Relaxed crystal structures

LiBiP4O12 (C2/c), relaxed in HSE06:
{"group": "C2/c", "cell": {"a": 16.448, "b": 7.088, "c": 9.819, "beta": 126.12}, "sites": [["Li", "4e", 0, 0.198, 0.25], ["Bi", "4e", 0, 0.6888, 0.25], ["P", "8f", 0.1392, 0.0581, 0.6165], ["P", "8f", 0.1463, 0.3449, 0.1953], ["O", "8f", 0.0674, 0.0162, 0.433], ["O", "8f", 0.0716, 0.4049, 0.2271], ["O", "8f", 0.1185, 0.2185, 0.6892], ["O", "8f", 0.127, 0.3902, 0.0307], ["O", "8f", 0.1566, 0.123, 0.2266], ["O", "8f", 0.2468, 0.0831, 0.652]]}

Li3Bi5(PO4)6 (P1), relaxed in HSE06:
{"group": "P1", "cell": {"a": 8.646, "b": 8.789, "c": 8.794, "alpha": 108.44, "beta": 109.99, "gamma": 109.08}, "sites": [["Li", "1a", 0, 0, 0], ["Li", "1a", 0.1816, 0.7821, 0.9479], ["Li", "1a", 0.4759, 0.3042, 0.7121], ["Bi", "1a", -0.0025, 0.0533, 0.5767], ["Bi", "1a", 0.3081, 0.5275, 0.2117], ["Bi", "1a", 0.4865, 0.8768, 0.7407], ["Bi", "1a", 0.6277, 0.2038, 0.3923], ["Bi", "1a", 0.8189, 0.5406, 0.212], ["P", "1a", 0.1076, 0.4183, 0.4799], ["P", "1a", 0.2263, 0.9144, 0.343], ["P", "1a", 0.3567, 0.1679, 0.9713], ["P", "1a", 0.6008, 0.7941, 0.1094], ["P", "1a", 0.7362, 0.6592, 0.5995], ["P", "1a", 0.8467, 0.2795, 0.8494], ["O", "1a", 0.0494, 0.4408, 0.9809], ["O", "1a", 0.0694, 0.8921, 0.3986], ["O", "1a", 0.137, 0.3938, 0.3135], ["O", "1a", 0.1362, 0.2775, 0.5382], ["O", "1a", 0.1547, 0.8971, 0.1541], ["O", "1a", 0.2198, 0.196, 0.0344], ["O", "1a", 0.2432, 0.6112, 0.6445], ["O", "1a", 0.2671, 0.7581, 0.3563], ["O", "1a", 0.3227, 0.1959, 0.8015], ["O", "1a", 0.3434, 0.9803, 0.9279], ["O", "1a", 0.402, 0.7347, 0.0784], ["O", "1a", 0.4066, 0.0981, 0.4895], ["O", "1a", 0.5593, 0.3142, 0.1384], ["O", "1a", 0.5757, 0.7091, 0.5781], ["O", "1a", 0.6377, 0.6303, 0.0818], ["O", "1a", 0.6377, 0.8592, 0.9757], ["O", "1a", 0.6437, 0.4545, 0.5515], ["O", "1a", 0.7133, 0.3464, 0.8831], ["O", "1a", 0.7411, 0.9587, 0.3075], ["O", "1a", 0.7827, 0.681, 0.4489], ["O", "1a", 0.8171, 0.2304, 0.6504], ["O", "1a", 0.818, 0.1087, 0.8706], ["O", "1a", 0.9031, 0.3845, 0.4161], ["O", "1a", 0.9097, 0.7795, 0.7856]]}

LiBiO3 (Pccn), relaxed in HSE06:
{"group": "Pccn", "cell": {"a": 4.936, "b": 8.81, "c": 10.701}, "sites": [["Li", "8e", -0.0005, 0.2073, 0.0922], ["Bi", "8e", 0.0043, 0.5856, 0.1368], ["O", "4c", 0.25, 0.25, 0.4458], ["O", "4d", 0.25, 0.75, 0.2169], ["O", "8e", 0.1872, 0.5938, 0.958], ["O", "8e", 0.2164, 0.0793, 0.2]]}

LiBiO3 (Pccn), relaxed in r2SCAN0:
{"group": "Pccn", "cell": {"a": 4.88, "b": 8.752, "c": 10.613}, "sites": [["Li", "8e", -0.0008, 0.2101, 0.0947], ["Bi", "8e", 0.0039, 0.5858, 0.1366], ["O", "4c", 0.25, 0.25, 0.4463], ["O", "4d", 0.25, 0.75, 0.2176], ["O", "8e", 0.1905, 0.5929, 0.9584], ["O", "8e", 0.2197, 0.08, 0.2005]]}

Li2O2 (P63/mmc), relaxed in HSE06:
{"group": "P6_3/mmc", "cell": {"a": 3.116, "c": 7.607}, "sites": [["Li", "2a", 0, 0, 0], ["Li", "2c", "1/3", "2/3", 0.25], ["O", "4f", "1/3", "2/3", 0.6517]]}

Bi4O7 (P-1), relaxed in HSE06:
{"group": "P-1", "cell": {"a": 6.78, "b": 7.061, "c": 7.784, "alpha": 72.66, "beta": 88.69, "gamma": 76.22}, "sites": [["Bi", "1a", 0, 0, 0], ["Bi", "1b", 0, 0, 0.5], ["Bi", "2i", 0.2631, 0.4959, 0.3781], ["Bi", "2i", 0.2761, 0.5282, 0.869], ["Bi", "2i", 0.4908, 0.0038, 0.7601], ["O", "2i", 0.1095, 0.9141, 0.7728], ["O", "2i", 0.1138, 0.6866, 0.5362], ["O", "2i", 0.1041, 0.6883, 0.1309], ["O", "2i", 0.2799, 0.0521, 0.4334], ["O", "2i", 0.2839, 0.0601, 0.025], ["O", "2i", 0.4781, 0.3765, 0.6927], ["O", "2i", 0.4733, 0.3373, 0.1318]]}

Li3Bi5(PO4)6 (R3), relaxed in HSE06:
{"group": "R3", "cell": {"a": 14.376, "c": 8.666}, "sites": [["Li", "9b", 0.4008, 0.323, 0.11], ["Bi", "3a", 0, 0, 0.1637], ["Bi", "3a", 0, 0, 0.6833], ["Bi", "9b", 0.8831, 0.2674, 0.6308], ["P", "9b", 0.836, 0.0433, 0.4296], ["P", "9b", 0.1651, 0.455, 0.5986], ["O", "9b", 0.1027, 0.1246, 0.3286], ["O", "9b", 0.9118, 0.4116, 0.7528], ["O", "9b", 0.3247, 0.9518, 0.5434], ["O", "9b", 0.6594, 0.5047, 0.4369], ["O", "9b", 0.0232, 0.1301, 0.8414], ["O", "9b", 0.5049, 0.4332, 0.2463], ["O", "9b", 0.6254, 0.9362, 0.035], ["O", "9b", 0.8415, 0.4954, 0.9305]]}
